Relaxed surfaces of MoSeBi23As8Te23 (P1)

Miller indices refer to the conventional cell with roughly a = 12.3 Å, b = 12.3 Å, c = 12.3 Å, alpha = 90.2°, beta = 90.2°, gamma = 89.2°. A slab's termination, or an adsorbate's site, needn't be the most stable one. Unless it was free, the lattice is the bulk crystal's, which may come from another functional.

A (001) slab (8 As, 23 Bi, 1 Mo, 1 Se and 23 Te atoms, net moment 2.9 μB), relaxed in r2SCAN+rVV10 with the first 32 atoms held:
56
Lattice="12.3119 0 0 -0.1899 12.2887 0 0 0 24.0944" pbc="T T F"
As 11.578 0.726 10.168
Bi 11.469 3.776 10.229
Bi 8.44 0.752 10.317
Bi 5.152 3.964 10.321
Bi 2.179 6.878 10.328
Bi 8.192 7.049 10.315
Bi 5.226 9.96 10.329
Te 5.432 0.72 10.448
Bi 2.077 0.893 10.436
Te 8.448 3.803 10.409
Te 11.483 6.857 10.409
Bi 11.224 10.142 10.415
As 5.342 6.854 10.531
Te 2.197 9.945 10.493
As 2.298 3.786 10.56
As 8.371 9.941 10.551
Bi 2.479 3.618 13.44
Bi 5.519 6.687 13.382
Bi 8.55 9.769 13.428
As 5.334 3.833 13.605
Te 11.499 3.83 13.617
As 8.363 6.91 13.603
As 2.288 0.754 13.671
Te 8.456 0.754 13.709
As 11.405 9.996 13.666
Bi 5.455 0.684 13.809
Bi 8.488 3.769 13.751
Bi 11.529 6.846 13.794
Te 2.22 6.887 13.769
Bi 2.244 9.905 13.798
Te 5.257 9.962 13.772
Bi 11.761 0.565 13.897
Te 8.812 0.77 7.349
Te 5.366 3.723 7.432
Te 8.457 6.845 7.427
Te 2.217 6.868 7.383
Te 5.278 9.966 7.387
Te 2.097 0.646 7.486
Se 11.654 3.365 7.479
Te 11.494 10.251 7.475
Mo 11.614 0.765 7.673
Bi 2.244 3.754 7.691
Bi 5.315 6.863 7.651
Bi 8.382 9.988 7.683
Te 2.142 3.95 16.397
Bi 5.235 3.973 16.406
Te 5.151 7.04 16.373
Bi 8.221 7.005 16.402
Te 8.199 10.095 16.39
Bi 2.327 0.842 16.486
Bi 11.309 9.955 16.479
Te 5.38 0.803 16.729
Te 11.439 0.866 16.691
Te 8.374 3.871 16.662
Te 11.395 6.895 16.707
Te 2.131 9.997 16.722

A (001) slab (8 As, 23 Bi, 1 Mo, 1 Se and 23 Te atoms, net moment 3 μB), relaxed in r2SCAN+rVV10 with the first 24 atoms held:
56
Lattice="12.3119 0 0 -0.1899 12.2887 0 0 0 24.0578" pbc="T T F"
Bi 5.27 3.922 10.388
Bi 8.268 6.969 10.385
Bi 2.333 0.802 10.48
Te 5.116 7.069 10.547
Bi 11.349 9.941 10.475
Te 8.373 3.866 10.611
Te 2.084 3.962 10.56
Te 8.181 10.136 10.552
Te 5.38 0.801 10.674
Te 11.403 0.886 10.713
Te 11.389 6.884 10.654
Te 2.137 9.988 10.671
Bi 2.152 3.83 13.525
Bi 5.237 6.95 13.498
Bi 8.313 10.076 13.513
Te 8.73 0.859 13.579
Te 5.325 3.758 13.646
Te 8.428 6.873 13.644
Te 2.129 6.957 13.599
Te 5.194 10.056 13.601
Te 2.092 0.693 13.689
Mo 11.572 0.82 13.749
Se 11.573 3.454 13.691
Te 11.456 10.268 13.679
Te 8.358 0.857 7.139
Te 11.382 3.927 7.125
Te 2.106 6.981 7.157
Te 5.153 10.069 7.162
As 5.246 3.906 7.54
As 8.281 6.986 7.535
As 11.343 10.06 7.649
As 2.224 0.808 7.656
Bi 2.4 3.688 7.69
Bi 8.464 3.792 7.721
Bi 5.443 6.757 7.655
Bi 8.477 9.845 7.683
Bi 11.723 0.597 7.834
Bi 5.462 0.714 7.769
Bi 11.491 6.834 7.754
Bi 2.226 9.916 7.779
As 11.553 0.746 16.338
As 2.227 3.855 16.422
Bi 11.363 3.897 16.361
As 5.24 6.95 16.401
As 8.294 10.023 16.401
Bi 8.33 0.896 16.458
Bi 5.049 4.118 16.475
Bi 2.06 7.014 16.477
Bi 8.045 7.186 16.463
Bi 5.094 10.1 16.483
Bi 11.117 10.205 16.544
Bi 2.036 1.005 16.561
Te 11.426 6.857 16.805
Te 5.406 0.778 16.912
Te 8.436 3.844 16.909
Te 2.176 9.962 17.048
